Relaxed point defects in CdSb2 (I4122)

Each is one defect in a periodic cell, named by the atoms that it adds and removes. Nearby atoms may have rearranged, and its site needn't be the most stable one. Unless it was free, the lattice is the bulk crystal's, which may come from another functional.

One Cd vacancy (Cd31Sb64, charge -2), relaxed in r2SCAN+rVV10:
95
Lattice="8.6496 -8.6496 -10.0822 -8.6496 -8.6496 -10.0822 8.6496 8.6496 -10.0822" pbc="T T T"
Sb 9.021 -6.518 -27.147
Cd 8.642 -8.643 -25.232
Sb 4.683 -10.792 -24.588
Sb 3.967 -6.481 -24.598
Cd 8.656 -4.307 -23.949
Sb 6.492 -9.004 -23.314
Cd 4.319 -12.952 -22.707
Cd 4.314 -4.334 -22.691
Cd 12.967 -4.329 -22.705
Sb 9.02 -6.475 -22.05
Sb 8.286 -2.149 -22.048
Cd 4.317 -8.646 -21.429
Sb 2.16 -13.354 -20.823
Sb 2.153 -4.681 -20.795
Sb 10.817 -4.67 -20.786
Sb 6.483 -3.961 -20.791
Cd 8.647 -8.645 -20.168
Cd 8.651 0.004 -20.108
Sb 4.686 -10.81 -19.542
Sb 3.951 -6.48 -19.538
Sb 4.7 -2.155 -19.519
Sb 13.378 -2.142 -19.499
Cd 0.012 -12.989 -18.925
Cd -0.044 -4.323 -18.916
Cd 8.643 -4.325 -18.9
Sb 15.235 -0.278 -18.395
Sb 2.074 0.297 -18.386
Sb 6.479 -9.003 -18.279
Sb 2.145 -8.29 -18.285
Sb 6.479 -0.352 -18.232
Sb 10.83 0.356 -18.24
Cd 4.337 -4.323 -17.63
Cd 12.947 -4.307 -17.629
Sb -0.368 -2.119 -17.072
Sb -0.359 -10.808 -17.032
Sb 0.356 -6.485 -17.02
Sb 9.022 -6.489 -17.013
Sb 8.288 -2.167 -17.005
Sb 9.022 2.171 -17.009
Cd 4.12 -0.03 -16.458
Cd 13.191 0.047 -16.464
Cd 4.301 -8.662 -16.382
Sb 2.154 -13.356 -15.764
Sb -2.16 -12.609 -15.758
Sb 2.153 -4.684 -15.753
Sb -2.161 -3.93 -15.77
Sb 10.799 -4.671 -15.739
Sb 6.493 -3.971 -15.737
Cd -0.013 -8.651 -15.123
Cd 8.647 -8.645 -15.103
Cd 8.646 0.007 -15.126
Sb -3.951 -10.804 -14.49
Sb 4.729 -10.798 -14.483
Sb -4.721 -6.491 -14.482
Sb 3.952 -6.487 -14.496
Sb 4.689 -2.152 -14.511
Sb 3.969 2.161 -14.508
Cd -0.028 -4.342 -13.869
Cd 8.604 -4.54 -13.782
Cd 8.682 4.535 -13.799
Sb -2.167 -8.997 -13.214
Sb 6.532 -9.012 -13.175
Sb 2.157 -8.296 -13.227
Sb 6.481 -0.354 -13.243
Sb 2.154 0.367 -13.238
Sb 10.82 0.366 -13.25
Cd 4.315 -4.303 -12.617
Sb 0.36 -6.495 -11.965
Sb -0.368 -2.164 -11.976
Sb 8.291 -2.169 -12.018
Sb 9.014 2.183 -12.015
Sb 8.36 6.567 -11.86
Sb 8.95 -6.562 -11.843
Cd 4.325 -8.673 -11.333
Cd -4.346 -8.631 -11.319
Cd 4.318 0.01 -11.349
Sb 6.492 4.714 -10.751
Sb 2.16 -4.687 -10.712
Sb -2.171 -3.972 -10.711
Sb 6.489 -3.959 -10.726
Cd 8.64 0.009 -10.145
Sb 3.959 -6.486 -9.455
Sb 4.697 -2.156 -9.46
Sb 3.971 2.177 -9.458
Sb -4.711 -6.491 -9.418
Cd -0.01 -4.325 -8.82
Sb 6.494 -0.353 -8.2
Sb 2.169 0.366 -8.199
Cd 4.31 -4.319 -7.561
Cd -4.317 -4.316 -7.548
Sb -0.366 -2.148 -6.941
Cd 4.332 0.013 -6.296
Sb 2.157 -4.673 -5.663
Sb -2.152 -3.969 -5.671
Sb 2.12 0.368 -3.092
